Relaxed structures: Fd-3m Ge(110) on P42/mnm SnO2(100)

2 cells of Ge(110) on 3 of SnO2(100), with [001] along [01-1]; the film is strained by +2.9% and −1.9% in the plane and −0.1% along its normal. The learned potential PET-MAD placed the film on the substrate, for up to three pairs of terminations. DFT then relaxed up to 6 Å on each side of the interface, with the rest of the substrate held and the rest of the film rigid, and the same atoms of each slab alone.

The interface (Ge44H4O48Sn24), relaxed in r2SCAN+rVV10:
120
Lattice="3.2048 4.7519 0 -6.4097 4.7519 0 0 0 56" pbc="T T F"
O -0.001 1.725 7.318
O -3.206 6.477 7.318
O -0.001 6.477 7.318
Sn -1.603 2.321 8.352
Sn -4.808 7.073 8.352
Sn -1.603 7.073 8.352
O -3.205 3.425 9.212
O 0 3.425 9.212
O -3.205 8.177 9.212
O -4.809 5.725 9.87
O -1.604 5.725 9.87
O 1.601 5.725 9.87
Sn -0.001 0.005 10.754
Sn -3.206 4.757 10.754
Sn -0.001 4.757 10.754
O -4.809 3.822 11.662
O -1.604 3.822 11.662
O 1.601 3.822 11.662
O 0 1.451 12.213
O -3.205 6.203 12.213
O 0 6.203 12.213
Sn -1.602 2.376 13.126
Sn 1.602 2.376 13.126
Sn -1.602 7.128 13.126
O -3.205 3.299 14.05
O 0 3.3 14.05
O -3.205 8.052 14.05
O -4.807 5.676 14.579
O -1.602 5.676 14.579
O 1.602 5.676 14.579
Sn 0 0 15.502
Sn -3.205 4.752 15.502
Sn 0 4.752 15.502
O -4.807 3.828 16.426
O -1.602 3.828 16.426
O 1.602 3.828 16.426
O 0 1.452 16.954
O -3.205 6.204 16.954
O 0 6.204 16.954
Sn -1.602 2.376 17.878
Sn 1.602 2.376 17.878
Sn -1.602 7.128 17.878
O -3.205 3.299 18.802
O 0 3.3 18.802
O -3.205 8.052 18.802
O -4.807 5.676 19.331
O -1.602 5.676 19.331
O 1.602 5.676 19.331
Sn 0 0 20.254
Sn -3.205 4.752 20.254
Sn 0 4.752 20.254
O -1.61 3.813 21.137
O 1.61 3.818 21.184
O -4.808 3.853 21.191
O -0.013 1.437 21.687
O -3.174 6.212 21.728
O -0.03 6.199 21.73
Sn -1.622 2.373 22.587
Sn -4.807 7.067 22.623
Sn -1.595 7.21 22.671
O -0.01 3.313 23.407
O -3.162 3.397 23.538
O -3.237 8.01 23.65
O -4.898 5.608 24.085
O -1.565 5.758 24.106
O 1.613 5.796 24.142
Sn 0.043 4.711 24.804
Sn -3.229 4.876 25.025
Sn 3.114 4.639 25.192
O 1.38 3.792 25.913
O -4.479 3.482 26.025
O -1.473 4.096 25.976
Ge -0.019 1.238 27.462
Ge -3.991 6.077 27.477
Ge -1.412 3.276 27.621
Ge -3.854 3.652 27.784
Ge -0.306 4.674 29.371
Ge 2.16 4.756 29.366
Ge -1.193 6.968 29.624
Ge -3.562 7.161 29.587
Ge -0.393 1.153 31.444
Ge -1.057 3.53 31.435
Ge -3.491 3.547 31.471
Ge -4.384 5.871 31.482
Ge -0.341 4.723 33.45
Ge 2.091 4.706 33.45
Ge -3.546 7.099 33.45
Ge -1.113 7.082 33.45
Ge -0.341 1.16 35.447
Ge -3.546 3.535 35.447
Ge -1.113 3.518 35.447
Ge -4.318 5.894 35.447
Ge -0.341 4.723 37.445
Ge 2.091 4.706 37.445
Ge -3.546 7.099 37.445
Ge -1.113 7.082 37.445
Ge -0.341 1.16 39.442
Ge -3.546 3.535 39.442
Ge -1.113 3.518 39.442
Ge -4.318 5.894 39.442
Ge -0.341 4.723 41.44
Ge 2.091 4.706 41.44
Ge -3.546 7.099 41.44
Ge -1.113 7.082 41.44
Ge -0.34 1.159 43.434
Ge -3.545 3.534 43.434
Ge -1.11 3.519 43.435
Ge -4.315 5.895 43.435
Ge -0.339 4.724 45.432
Ge 2.094 4.705 45.431
Ge -3.544 7.1 45.432
Ge -1.111 7.081 45.431
Ge -0.333 1.184 47.39
Ge -1.119 3.496 47.392
Ge -3.538 3.559 47.39
Ge -4.324 5.872 47.392
H 2.322 5.233 48.645
H -0.883 7.609 48.645
H -0.574 4.196 48.651
H -3.778 6.572 48.651

The strained slab of Fd-3m Ge(110) alone (Ge44H4), relaxed in r2SCAN+rVV10:
48
Lattice="3.2048 4.7519 0 -6.4097 4.7519 0 0 0 34.56" pbc="T T F"
Ge -0.931 3.69 6.54
Ge -4.135 6.066 6.539
Ge -0.043 1.495 7.308
Ge -3.249 3.871 7.308
Ge -0.397 4.736 8.793
Ge 2.057 4.722 8.838
Ge -3.603 7.111 8.793
Ge -1.149 7.098 8.837
Ge -1.133 3.558 10.831
Ge -4.338 5.934 10.831
Ge -0.366 1.194 10.856
Ge -3.571 3.57 10.856
Ge -0.366 4.744 12.849
Ge 2.066 4.727 12.849
Ge -3.571 7.12 12.849
Ge -1.139 7.103 12.849
Ge -0.366 1.18 14.847
Ge -1.139 3.539 14.847
Ge -3.571 3.556 14.847
Ge -4.344 5.915 14.847
Ge -0.366 4.744 16.844
Ge 2.066 4.727 16.844
Ge -3.571 7.12 16.844
Ge -1.139 7.103 16.844
Ge -0.366 1.18 18.841
Ge -1.139 3.539 18.841
Ge -3.571 3.556 18.841
Ge -4.344 5.915 18.841
Ge -0.366 4.744 20.839
Ge 2.066 4.727 20.839
Ge -3.571 7.12 20.839
Ge -1.139 7.103 20.839
Ge -0.365 1.179 22.834
Ge -1.136 3.54 22.834
Ge -3.57 3.555 22.834
Ge -4.341 5.916 22.834
Ge -0.365 4.744 24.831
Ge 2.068 4.726 24.83
Ge -3.57 7.12 24.831
Ge -1.137 7.102 24.83
Ge -0.358 1.204 26.789
Ge -1.145 3.517 26.791
Ge -3.563 3.58 26.789
Ge -4.35 5.893 26.791
H -0.599 4.217 28.05
H 2.296 5.254 28.044
H -3.804 6.593 28.05
H -0.908 7.63 28.044
